Relaxed crystal structures

NaSrIrH6 (F-43m), relaxed in r2SCAN:
{"group": "F-43m", "cell": {"a": 7.451}, "sites": [["Na", "4a", 0, 0, 0], ["Sr", "4b", 0.5, 0.5, 0.5], ["Ir", "4c", 0.25, 0.25, 0.25], ["H", "24g", 0.0258, 0.25, 0.25]]}

Sr2IrH5 (P4/nmm), relaxed in r2SCAN:
{"group": "P4/nmm", "origin": 2, "cell": {"a": 5.326, "c": 7.831}, "sites": [["Sr", "2a", 0.75, 0.25, 0], ["Sr", "2b", 0.75, 0.25, 0.5], ["Ir", "2c", 0.25, 0.25, 0.2565], ["H", "2c", 0.25, 0.25, 0.4832], ["H", "8j", 0.4727, 0.4727, 0.2458]]}

LiSr2PdH5 (Pmmm), relaxed in r2SCAN:
{"group": "Pmmm", "cell": {"a": 3.899, "b": 3.869, "c": 7.456}, "sites": [["Pd", "1a", 0, 0, 0], ["Li", "1c", 0, 0, 0.5], ["Sr", "2t", 0.5, 0.5, 0.2477], ["H", "2q", 0, 0, 0.2301], ["H", "1b", 0.5, 0, 0], ["H", "1d", 0.5, 0, 0.5], ["H", "1g", 0, 0.5, 0.5]]}

SrCaIrH5 (P4/nmm), relaxed in r2SCAN:
{"group": "P4/nmm", "origin": 2, "cell": {"a": 5.187, "c": 7.627}, "sites": [["Ca", "2a", 0.75, 0.25, 0], ["Sr", "2b", 0.75, 0.25, 0.5], ["Ir", "2c", 0.25, 0.25, 0.2426], ["H", "2c", 0.25, 0.25, 0.4765], ["H", "8j", 0.4784, 0.4784, 0.231]]}

Sr2IrH5 (I4mm), relaxed in r2SCAN:
{"group": "I4mm", "cell": {"a": 5.327, "c": 7.83}, "sites": [["Sr", "4b", 0, 0.5, 0.245], ["Ir", "2a", 0, 0, 0.0003], ["H", "2a", 0, 0, 0.2262], ["H", "8c", 0.2227, 0.2227, 0.9901]]}

BaSrIrH5 (Imm2), relaxed in r2SCAN:
{"group": "Imm2", "cell": {"a": 5.407, "b": 5.587, "c": 8.053}, "sites": [["Ba", "2b", 0, 0.5, 0.247], ["Sr", "2b", 0, 0.5, 0.7501], ["Ir", "2a", 0, 0, 0.0059], ["H", "2a", 0, 0, 0.2265], ["H", "8e", 0.218, 0.2146, 0.9962]]}

BaSrIrH5 (P-4m2), relaxed in r2SCAN:
{"group": "P-4m2", "cell": {"a": 5.497, "c": 8.058}, "sites": [["Ba", "1a", 0, 0, 0], ["Ba", "1c", 0.5, 0.5, 0.5], ["Sr", "1b", 0.5, 0.5, 0], ["Sr", "1d", 0, 0, 0.5], ["Ir", "2g", 0, 0.5, 0.2562], ["H", "2g", 0, 0.5, 0.477], ["H", "8l", 0.2171, 0.2847, 0.2463]]}

LiSrPdH3 (P63/mmc), relaxed in r2SCAN:
{"group": "P6_3/mmc", "cell": {"a": 5.618, "c": 5.77}, "sites": [["Li", "2a", 0, 0, 0], ["Sr", "2d", "1/3", "2/3", 0.75], ["Pd", "2c", "1/3", "2/3", 0.25], ["H", "6h", 0.1556, 0.3112, 0.25]]}
